Relaxed structures from a DFT study of CH3CH2C adsorbed on Si-terminated ZrSi2(021) (axes c < a < b)

They can include metastable forms and reference structures, such as a clean host or a free molecule. Learned potentials proposed many of the starting structures, and made any amorphous part.

A slab (C3H5Si36Zr18), relaxed in rev-vdW-DF2 with the first 30 atoms held:
62
Lattice="9.9472 0 0 -3.7619 9.2084 0 0 0 25" pbc="T T F"
Si 2.498 0.55 6
Si 4.559 3.619 6
Si 6.621 6.689 6
Si 7.399 1.712 6.352
Si -0.487 4.781 6.352
Si 1.575 7.851 6.352
Zr 9.669 0.187 7.045
Zr 1.783 3.256 7.045
Zr 3.845 6.326 7.045
Zr 4.782 1.242 7.301
Zr 6.844 4.311 7.301
Zr -1.041 7.381 7.301
Si -0.833 2.787 7.994
Si 1.229 5.856 7.994
Si 3.291 8.926 7.994
Si 2.007 0.879 8.345
Si 4.068 3.949 8.345
Si 6.13 7.018 8.345
Si 5.917 2.707 9.291
Si -1.969 5.777 9.291
Si 0.093 8.846 9.291
Si 8.756 0.8 9.642
Si 0.871 3.869 9.642
Si 2.932 6.939 9.642
Zr 3.141 2.345 10.335
Zr 5.202 5.414 10.335
Zr -2.683 8.484 10.335
Zr 6.14 0.33 10.591
Zr 8.202 3.4 10.591
Zr 0.316 6.469 10.591
Si 0.513 1.889 11.28
Si 2.588 4.943 11.309
Si 4.632 8.02 11.28
Si -2.48 6.137 11.645
Si -0.433 9.182 11.642
Si 5.381 3.068 11.67
Si 7.199 1.847 12.614
Si -0.658 4.912 12.592
Si 1.39 7.959 12.594
Si 2.244 2.916 12.984
Si 4.338 6.027 12.988
Si -3.587 9.094 12.986
Zr 4.519 1.373 13.634
Zr 6.624 4.504 13.635
Zr -1.285 7.547 13.648
Zr -0.412 2.511 13.874
Zr 1.68 5.552 13.888
Zr 3.705 8.642 13.875
Si 1.77 0.992 14.519
Si 3.93 4.044 14.496
Si 5.941 7.204 14.517
Si -0.852 5.046 14.935
Si 1.193 8.089 14.938
Si 6.901 2.045 14.961
C 5.305 3.064 15.345
C 5.169 3.106 16.897
H 4.917 5.257 17.131
H 4.128 2.865 17.171
H 6.604 4.709 17.242
H 5.786 2.306 17.347
C 5.566 4.45 17.505
H 5.484 4.423 18.602

A slab (C3H5Si36Zr18), relaxed in rev-vdW-DF2 with the first 30 atoms held:
62
Lattice="9.9472 0 0 -3.7619 9.2084 0 0 0 25" pbc="T T F"
Si 2.498 0.55 6
Si 4.559 3.619 6
Si 6.621 6.689 6
Si 7.399 1.712 6.352
Si -0.487 4.781 6.352
Si 1.575 7.851 6.352
Zr 9.669 0.187 7.045
Zr 1.783 3.256 7.045
Zr 3.845 6.326 7.045
Zr 4.782 1.242 7.301
Zr 6.844 4.311 7.301
Zr -1.041 7.381 7.301
Si -0.833 2.787 7.994
Si 1.229 5.856 7.994
Si 3.291 8.926 7.994
Si 2.007 0.879 8.345
Si 4.068 3.949 8.345
Si 6.13 7.018 8.345
Si 5.917 2.707 9.291
Si -1.969 5.777 9.291
Si 0.093 8.846 9.291
Si 8.756 0.8 9.642
Si 0.871 3.869 9.642
Si 2.932 6.939 9.642
Zr 3.141 2.345 10.335
Zr 5.202 5.414 10.335
Zr -2.683 8.484 10.335
Zr 6.14 0.33 10.591
Zr 8.202 3.4 10.591
Zr 0.316 6.469 10.591
Si 0.519 1.885 11.286
Si 2.575 4.945 11.286
Si 4.639 8.02 11.273
Si 5.394 3.059 11.657
Si -2.488 6.126 11.667
Si -0.43 9.197 11.657
Si 7.233 1.814 12.583
Si -0.648 4.889 12.574
Si 1.418 7.966 12.583
Si 2.252 2.941 13.019
Si 4.335 5.997 13.012
Si -3.551 9.067 13.012
Zr 6.607 4.462 13.634
Zr -1.271 7.543 13.634
Zr 4.531 1.411 13.658
Zr -0.403 2.492 13.861
Zr 1.664 5.57 13.861
Zr 3.762 8.609 13.895
Si 5.956 7.136 14.534
Si 1.801 1.02 14.56
Si 3.86 4.087 14.559
Si 7.011 1.941 14.941
Si -0.874 5.041 14.902
Si 1.217 8.122 14.941
C 5.886 0.5 15.476
C 5.839 0.535 17.035
H 7.951 0.143 17.404
H 4.86 0.15 17.377
H 5.863 1.587 17.375
H 3.17 7.896 17.415
C 3.205 8.958 17.703
H 3.13 9.018 18.8

A slab (C3H5Si36Zr18), relaxed in rev-vdW-DF2 with the first 30 atoms held:
62
Lattice="9.9472 0 0 -3.7619 9.2084 0 0 0 25" pbc="T T F"
Si 2.498 0.55 6
Si 4.559 3.619 6
Si 6.621 6.689 6
Si 7.399 1.712 6.352
Si -0.487 4.781 6.352
Si 1.575 7.851 6.352
Zr 9.669 0.187 7.045
Zr 1.783 3.256 7.045
Zr 3.845 6.326 7.045
Zr 4.782 1.242 7.301
Zr 6.844 4.311 7.301
Zr -1.041 7.381 7.301
Si -0.833 2.787 7.994
Si 1.229 5.856 7.994
Si 3.291 8.926 7.994
Si 2.007 0.879 8.345
Si 4.068 3.949 8.345
Si 6.13 7.018 8.345
Si 5.917 2.707 9.291
Si -1.969 5.777 9.291
Si 0.093 8.846 9.291
Si 8.756 0.8 9.642
Si 0.871 3.869 9.642
Si 2.932 6.939 9.642
Zr 3.141 2.345 10.335
Zr 5.202 5.414 10.335
Zr -2.683 8.484 10.335
Zr 6.14 0.33 10.591
Zr 8.202 3.4 10.591
Zr 0.316 6.469 10.591
Si 0.513 1.888 11.281
Si 2.588 4.943 11.309
Si 4.631 8.019 11.28
Si -2.478 6.137 11.643
Si -0.434 9.183 11.645
Si 5.381 3.066 11.67
Si 7.199 1.845 12.614
Si -0.656 4.911 12.594
Si 1.39 7.959 12.592
Si 2.248 2.914 12.988
Si 4.335 6.027 12.984
Si -3.59 9.089 12.986
Zr 4.521 1.373 13.635
Zr 6.623 4.505 13.634
Zr -1.286 7.544 13.648
Zr -0.413 2.51 13.875
Zr 1.681 5.553 13.889
Zr 3.705 8.64 13.874
Si 1.764 0.984 14.518
Si 3.928 4.04 14.497
Si 5.937 7.194 14.519
Si -0.851 5.044 14.938
Si 1.192 8.089 14.935
Si 6.903 2.046 14.961
C 5.356 3.138 15.346
C 5.264 3.245 16.898
H 3.184 2.641 17.129
H 4.345 1.3 17.245
H 5.084 4.299 17.173
H 6.241 2.986 17.349
C 4.179 2.358 17.506
H 4.17 2.445 18.602

A slab (C3H5Si36Zr18), relaxed in rev-vdW-DF2 with the first 30 atoms held:
62
Lattice="9.9472 0 0 -3.7619 9.2084 0 0 0 25" pbc="T T F"
Si 2.498 0.55 6
Si 4.559 3.619 6
Si 6.621 6.689 6
Si 7.399 1.712 6.352
Si -0.487 4.781 6.352
Si 1.575 7.851 6.352
Zr 9.669 0.187 7.045
Zr 1.783 3.256 7.045
Zr 3.845 6.326 7.045
Zr 4.782 1.242 7.301
Zr 6.844 4.311 7.301
Zr -1.041 7.381 7.301
Si -0.833 2.787 7.994
Si 1.229 5.856 7.994
Si 3.291 8.926 7.994
Si 2.007 0.879 8.345
Si 4.068 3.949 8.345
Si 6.13 7.018 8.345
Si 5.917 2.707 9.291
Si -1.969 5.777 9.291
Si 0.093 8.846 9.291
Si 8.756 0.8 9.642
Si 0.871 3.869 9.642
Si 2.932 6.939 9.642
Zr 3.141 2.345 10.335
Zr 5.202 5.414 10.335
Zr -2.683 8.484 10.335
Zr 6.14 0.33 10.591
Zr 8.202 3.4 10.591
Zr 0.316 6.469 10.591
Si 0.512 1.883 11.278
Si 2.575 4.952 11.282
Si 4.638 8.021 11.282
Si -2.486 6.119 11.65
Si 5.404 3.056 11.65
Si -0.423 9.194 11.67
Si 7.223 1.809 12.604
Si -0.643 4.907 12.603
Si 1.401 7.968 12.618
Si 4.328 6.001 12.944
Si 2.242 2.946 13.015
Si -3.577 9.091 13.015
Zr 4.537 1.43 13.628
Zr 6.619 4.463 13.61
Zr -1.306 7.537 13.626
Zr -0.421 2.511 13.897
Zr 1.725 5.619 13.936
Zr 3.698 8.558 13.93
Si 1.785 1.032 14.519
Si 3.912 4.071 14.476
Si 5.96 7.119 14.471
Si 6.989 1.935 14.938
Si -0.851 5.077 14.936
Si 1.054 8.195 15.037
C 2.542 7.208 15.445
H 3.967 6.341 16.782
C 3.032 6.927 16.854
H 1.786 5.189 17.279
H 3.308 7.872 17.362
C 2.029 6.166 17.728
H 1.088 6.73 17.834
H 2.438 5.988 18.734

A slab (C3H5Si36Zr18), relaxed in rev-vdW-DF2 with the first 30 atoms held:
62
Lattice="9.9472 0 0 -3.7619 9.2084 0 0 0 25" pbc="T T F"
Si 2.498 0.55 6
Si 4.559 3.619 6
Si 6.621 6.689 6
Si 7.399 1.712 6.352
Si -0.487 4.781 6.352
Si 1.575 7.851 6.352
Zr 9.669 0.187 7.045
Zr 1.783 3.256 7.045
Zr 3.845 6.326 7.045
Zr 4.782 1.242 7.301
Zr 6.844 4.311 7.301
Zr -1.041 7.381 7.301
Si -0.833 2.787 7.994
Si 1.229 5.856 7.994
Si 3.291 8.926 7.994
Si 2.007 0.879 8.345
Si 4.068 3.949 8.345
Si 6.13 7.018 8.345
Si 5.917 2.707 9.291
Si -1.969 5.777 9.291
Si 0.093 8.846 9.291
Si 8.756 0.8 9.642
Si 0.871 3.869 9.642
Si 2.932 6.939 9.642
Zr 3.141 2.345 10.335
Zr 5.202 5.414 10.335
Zr -2.683 8.484 10.335
Zr 6.14 0.33 10.591
Zr 8.202 3.4 10.591
Zr 0.316 6.469 10.591
Si 0.507 1.88 11.28
Si 2.575 4.957 11.28
Si 4.65 8.012 11.308
Si 5.39 3.045 11.645
Si -0.417 9.206 11.643
Si -2.505 6.136 11.67
Si 7.214 1.821 12.592
Si -0.687 4.915 12.614
Si 1.405 7.981 12.594
Si 2.234 2.951 12.986
Si 4.309 5.983 12.988
Si -3.551 9.097 12.984
Zr 4.537 1.405 13.648
Zr 6.583 4.442 13.636
Zr -1.263 7.575 13.634
Zr -0.419 2.501 13.874
Zr 1.648 5.58 13.875
Zr 3.743 8.622 13.888
Si 1.813 1.055 14.52
Si 3.825 4.053 14.518
Si 5.99 7.111 14.496
Si 7.016 1.95 14.936
Si 1.21 8.114 14.938
Si -0.983 5.115 14.961
C -2.53 6.207 15.346
C 7.325 6.316 16.898
H 5.237 5.74 17.127
H 6.379 4.383 17.243
H -2.787 7.371 17.173
H -1.649 6.042 17.349
C 6.228 5.443 17.505
H 6.219 5.531 18.601
